Relaxed crystal structures

KNiAsO4 (R-3), relaxed in PBE:
{"group": "R-3", "cell": {"a": 5.045, "c": 28.96}, "sites": [["K", "6c", 0, 0, 0.2887], ["Ni", "6c", 0, 0, 0.1653], ["As", "6c", 0, 0, 0.56], ["O", "6c", 0, 0, 0.6185], ["O", "18f", 0.3282, 0.3353, 0.2081]]}

KNi2TeO6 (P312), relaxed in PBE:
{"group": "P312", "cell": {"a": 5.195, "c": 6.526}, "sites": [["Te", "1a", 0, 0, 0], ["Ni", "1c", "1/3", "2/3", 0], ["Ni", "1e", "2/3", "1/3", 0], ["K", "1d", "1/3", "2/3", 0.5], ["O", "6l", 0.3246, -0.003, 0.1572]]}

KNi2TeO6 (P21), relaxed in PBE:
{"group": "P2_1", "cell": {"a": 5.181, "b": 9.042, "c": 6.546, "beta": 89.89}, "sites": [["K", "2a", 0.2582, 0, -0.0028], ["Ni", "2a", 0.2462, 0.0044, 0.4977], ["Ni", "2a", 0.253, 0.3361, 0.4889], ["Te", "2a", 0.2476, 0.6717, 0.5178], ["O", "2a", 0.0796, 0.8285, 0.6747], ["O", "2a", 0.071, 0.5012, 0.6538], ["O", "2a", 0.0863, 0.1632, 0.641], ["O", "2a", 0.3937, 0.8372, 0.3544], ["O", "2a", 0.4282, 0.5169, 0.3526], ["O", "2a", 0.4402, 0.1707, 0.3201]]}

KFe2Ni4Se2 (P4/mmm), relaxed in PBE:
{"group": "P4/mmm", "cell": {"a": 3.677, "c": 10.766}, "sites": [["Fe", "1a", 0, 0, 0], ["Fe", "1c", 0.5, 0.5, 0], ["Ni", "4i", 0, 0.5, 0.1606], ["Se", "2g", 0, 0, 0.3033], ["K", "1d", 0.5, 0.5, 0.5]]}

CsFe2Ni4Se2 (P4/mmm), relaxed in PBE:
{"group": "P4/mmm", "cell": {"a": 3.725, "c": 11.248}, "sites": [["Fe", "1a", 0, 0, 0], ["Fe", "1c", 0.5, 0.5, 0], ["Ni", "4i", 0, 0.5, 0.1512], ["Se", "2g", 0, 0, 0.2845], ["Cs", "1d", 0.5, 0.5, 0.5]]}

Ni2GeO4 (Fd-3m), relaxed in PBE:
{"group": "Fd-3m", "origin": 2, "cell": {"a": 8.315}, "sites": [["Ge", "8a", 0.125, 0.125, 0.125], ["Ni", "16d", 0.5, 0.5, 0.5], ["O", "32e", 0.251, 0.251, 0.251]]}
